Relaxed structures: BiTeBr on CdI2

In the stack, the two sheets are strained by up to about 3% to share a cell.

The stack (Bi7Br7Cd7I14Te7), relaxed in r2SCAN+rVV10:
42
Lattice="11.2873 0 0 -5.6436 9.7751 0 0 0 24.6406" pbc="T T F"
I 4.837 0.928 7.004
I 0.808 2.327 7.005
I 8.064 3.725 7.004
I 4.03 5.122 7.005
I 0 6.516 7.007
I -4.032 7.913 7.005
I 3.226 9.311 7.005
Cd 7.258 1.397 8.726
Cd 3.224 2.791 8.728
Cd -0.804 4.189 8.731
Cd 6.449 5.588 8.727
Cd 2.418 6.984 8.731
Cd -1.614 8.377 8.73
Cd -5.643 9.774 8.731
I 9.679 1.873 10.443
I 5.638 3.255 10.417
I 0.817 8.843 10.443
I 2.422 0.457 10.451
I 1.61 4.651 10.455
I -2.424 6.056 10.451
I 4.833 7.448 10.455
Br 1.92 2.039 14.049
Br -1.296 4.818 14.048
Br 2.73 6.224 14.045
Br 6.765 7.619 14.045
Br 9.174 0.625 14.057
Br 5.96 3.431 14.083
Br -0.508 9.017 14.056
Bi 0.309 0.169 15.889
Bi 4.341 1.565 15.892
Bi 8.373 2.964 15.892
Bi 1.115 4.359 15.886
Bi 5.147 5.756 15.891
Bi -2.108 7.154 15.888
Bi 1.925 8.548 15.889
Te 6.76 1.101 17.647
Te -0.494 2.497 17.647
Te 3.536 3.895 17.647
Te 7.566 5.29 17.647
Te 0.309 6.686 17.648
Te 4.341 8.085 17.647
Te -2.916 9.479 17.647
